Relaxed structures: Fm-3m Co2FeGa(110) on Cmc21 HfGeTe4(010)

2 cells of Co2FeGa(110) on 1 of HfGeTe4(010), with [1-10] along [100]; the film is strained by −0.4% and −2.4% in the plane and +1.6% along its normal. The learned potential PET-MAD placed the film on the substrate, for up to three pairs of terminations. DFT then relaxed up to 6 Å on each side of the interface, with the rest of the substrate held and the rest of the film rigid, and the same atoms of each slab alone.

The strained slab of Fm-3m Co2FeGa(110) alone (24 Co, 12 Fe and 12 Ga atoms), relaxed in r2SCAN+rVV10:
48
Lattice="3.9803 0 0 0 11.0356 0 0 0 24" pbc="T T F"
Ga 0.009 1.85 6.825
Ga 0.009 7.368 6.825
Co 1.999 0.483 6.985
Co 1.999 3.218 6.985
Fe 0.009 4.609 7
Co 1.999 6.001 6.985
Co 1.999 8.736 6.985
Fe 0.009 10.127 7
Co 0.009 0.479 8.943
Co 0.009 3.222 8.943
Co 0.009 5.997 8.943
Co 0.009 8.74 8.943
Fe 1.999 1.851 8.981
Ga 1.999 4.609 8.997
Fe 1.999 7.368 8.981
Ga 1.999 10.127 8.997
Co 1.999 0.474 10.998
Ga 0.009 1.85 10.986
Co 1.999 3.227 10.998
Fe 0.009 4.609 10.989
Co 1.999 5.992 10.998
Ga 0.009 7.368 10.986
Co 1.999 8.745 10.998
Fe 0.009 10.127 10.989
Co 0.009 0.471 13.015
Fe 2 1.85 13.015
Co 0.009 3.23 13.015
Ga 2 4.609 13.015
Co 0.009 5.989 13.015
Fe 2 7.368 13.015
Co 0.009 8.748 13.015
Ga 2 10.127 13.015
Co 2 0.471 15.044
Ga 0.009 1.85 15.044
Co 2 3.23 15.044
Fe 0.009 4.609 15.044
Co 2 5.989 15.044
Ga 0.009 7.368 15.044
Co 2 8.748 15.044
Fe 0.009 10.127 15.044
Co 0.009 0.471 17.074
Fe 2 1.85 17.074
Co 0.009 3.23 17.074
Ga 2 4.609 17.074
Co 0.009 5.989 17.074
Fe 2 7.368 17.074
Co 0.009 8.748 17.074
Ga 2 10.127 17.074
